Relaxed structures from a DFT study of these cases:
- Hf in place of one Ir atom 0.3 Å below the Al/Ir-terminated IrAl(110) surface
- Hf in place of one Ir atom 2.3 Å below the Al/Ir-terminated IrAl(110) surface
- Hf in place of one Ir atom 4.4 Å below the Al/Ir-terminated IrAl(110) surface

They can include metastable forms, forms that only their symmetry keeps from distorting, and reference structures, such as a clean host or a free molecule. Many lattices were held, and may come from another functional. Learned potentials proposed many of the starting structures, and made any amorphous part.

A slab (24 Al, 1 Hf and 23 Ir atoms), relaxed in rev-vdW-DF2 with the first 16 atoms held:
48
Lattice="7.3646 0 0 -2.4549 6.9434 0 0 0 24.1" pbc="T T F"
Al 3.682 0 5.5
Ir 6.137 0.868 5.5
Al 1.227 1.736 5.5
Ir 3.682 2.604 5.5
Al -1.227 3.472 5.5
Ir 1.227 4.34 5.5
Al 3.682 5.207 5.5
Ir -1.227 6.075 5.5
Al 0 0 7.626
Ir 2.455 0.868 7.626
Al 4.91 1.736 7.626
Ir 0 2.604 7.626
Al 2.455 3.472 7.626
Ir 4.91 4.34 7.626
Al 0 5.207 7.626
Ir 2.455 6.075 7.626
Al 3.674 0.006 9.735
Al 1.236 1.73 9.735
Al -1.219 3.466 9.724
Al 3.674 5.214 9.724
Ir 6.137 0.868 9.758
Ir 3.685 2.607 9.762
Ir 1.228 4.34 9.758
Ir -1.229 6.073 9.762
Ir 0.014 2.595 11.842
Ir 4.911 4.341 11.831
Ir 2.442 6.086 11.842
Al 0.017 0.005 11.916
Ir 2.455 0.869 11.896
Al 4.894 1.732 11.916
Al 2.457 3.456 11.916
Al -0.001 5.225 11.916
Al -1.211 3.462 13.884
Al 3.668 5.22 13.884
Ir 6.138 0.869 13.974
Ir 1.228 4.341 13.974
Al 1.219 1.744 14.07
Ir 3.72 2.657 14.058
Ir -1.264 6.024 14.059
Al 1.237 6.938 14.069
Ir -0.277 2.801 16.011
Ir 2.734 5.879 16.011
Ir 2.457 0.87 16.066
Hf 4.911 4.341 16.262
Al 0.008 0.309 16.382
Al 4.905 1.429 16.381
Al 2.167 3.365 16.381
Al 0.289 5.317 16.381

A slab (24 Al, 1 Hf and 23 Ir atoms), relaxed in rev-vdW-DF2 with the first 16 atoms held:
48
Lattice="7.3646 0 0 -2.4549 6.9434 0 0 0 24.1" pbc="T T F"
Al 3.682 0 5.5
Ir 6.137 0.868 5.5
Al 1.227 1.736 5.5
Ir 3.682 2.604 5.5
Al -1.227 3.472 5.5
Ir 1.227 4.34 5.5
Al 3.682 5.207 5.5
Ir -1.227 6.075 5.5
Al 0 0 7.626
Ir 2.455 0.868 7.626
Al 4.91 1.736 7.626
Ir 0 2.604 7.626
Al 2.455 3.472 7.626
Ir 4.91 4.34 7.626
Al 0 5.207 7.626
Ir 2.455 6.075 7.626
Al 3.673 0 9.741
Al 1.231 1.726 9.741
Ir 3.682 2.604 9.749
Al -1.231 3.481 9.741
Al 3.692 5.208 9.741
Ir 6.136 0.869 9.751
Ir 1.229 4.338 9.751
Ir -1.227 6.076 9.764
Ir 0 2.604 11.84
Ir 2.455 6.075 11.84
Al 7.363 0.001 11.9
Ir 2.465 0.883 11.917
Al 4.891 1.749 11.865
Al 2.473 3.458 11.866
Ir 4.899 4.324 11.918
Al 0.001 5.206 11.9
Ir 6.03 0.942 13.93
Ir 1.333 4.264 13.93
Al 1.074 1.676 14.036
Al -1.076 3.529 14.036
Al 3.686 5.369 14.036
Ir -1.228 6.074 14.011
Al 1.222 6.779 14.036
Hf 3.681 2.603 14.387
Ir 2.519 0.959 16.034
Ir 4.843 4.245 16.036
Ir -0.002 2.601 16.106
Ir 2.453 6.073 16.105
Al 7.335 0.018 16.236
Al 0.027 5.185 16.236
Al 5.08 1.612 16.727
Al 2.282 3.591 16.727

A slab (24 Al, 1 Hf and 23 Ir atoms), relaxed in rev-vdW-DF2 with the first 16 atoms held:
48
Lattice="7.3646 0 0 -2.4549 6.9434 0 0 0 24.1" pbc="T T F"
Al 3.682 0 5.5
Ir 6.137 0.868 5.5
Al 1.227 1.736 5.5
Ir 3.682 2.604 5.5
Al -1.227 3.472 5.5
Ir 1.227 4.34 5.5
Al 3.682 5.207 5.5
Ir -1.227 6.075 5.5
Al 0 0 7.626
Ir 2.455 0.868 7.626
Al 4.91 1.736 7.626
Ir 0 2.604 7.626
Al 2.455 3.472 7.626
Ir 4.91 4.34 7.626
Al 0 5.207 7.626
Ir 2.455 6.075 7.626
Al 1.208 1.749 9.676
Al 6.13 3.477 9.75
Al 3.69 5.202 9.75
Al 1.247 6.93 9.676
Ir 6.137 0.868 9.762
Ir 3.667 2.582 9.81
Ir 1.228 4.34 9.762
Ir -1.212 6.097 9.81
Al 5.06 1.814 11.918
Ir 0.125 2.516 11.887
Al 2.479 3.64 11.918
Ir 4.911 4.34 11.915
Al -0.023 5.041 11.918
Ir 2.331 6.164 11.887
Al 4.761 6.866 11.918
Hf 2.456 0.869 12.057
Ir 3.641 2.545 13.918
Ir -1.184 6.136 13.918
Ir 6.138 0.869 14.021
Ir 1.228 4.34 14.021
Al 6.127 3.481 14.142
Al 3.694 5.202 14.142
Al 1.149 1.792 14.329
Al 1.307 6.889 14.329
Ir 4.91 4.34 16.133
Ir 2.454 0.867 16.211
Ir -0.075 2.655 16.207
Ir 2.529 6.022 16.207
Al 0.014 0.018 16.437
Al 4.894 1.717 16.438
Al 2.442 3.451 16.438
Al 0.012 5.227 16.438
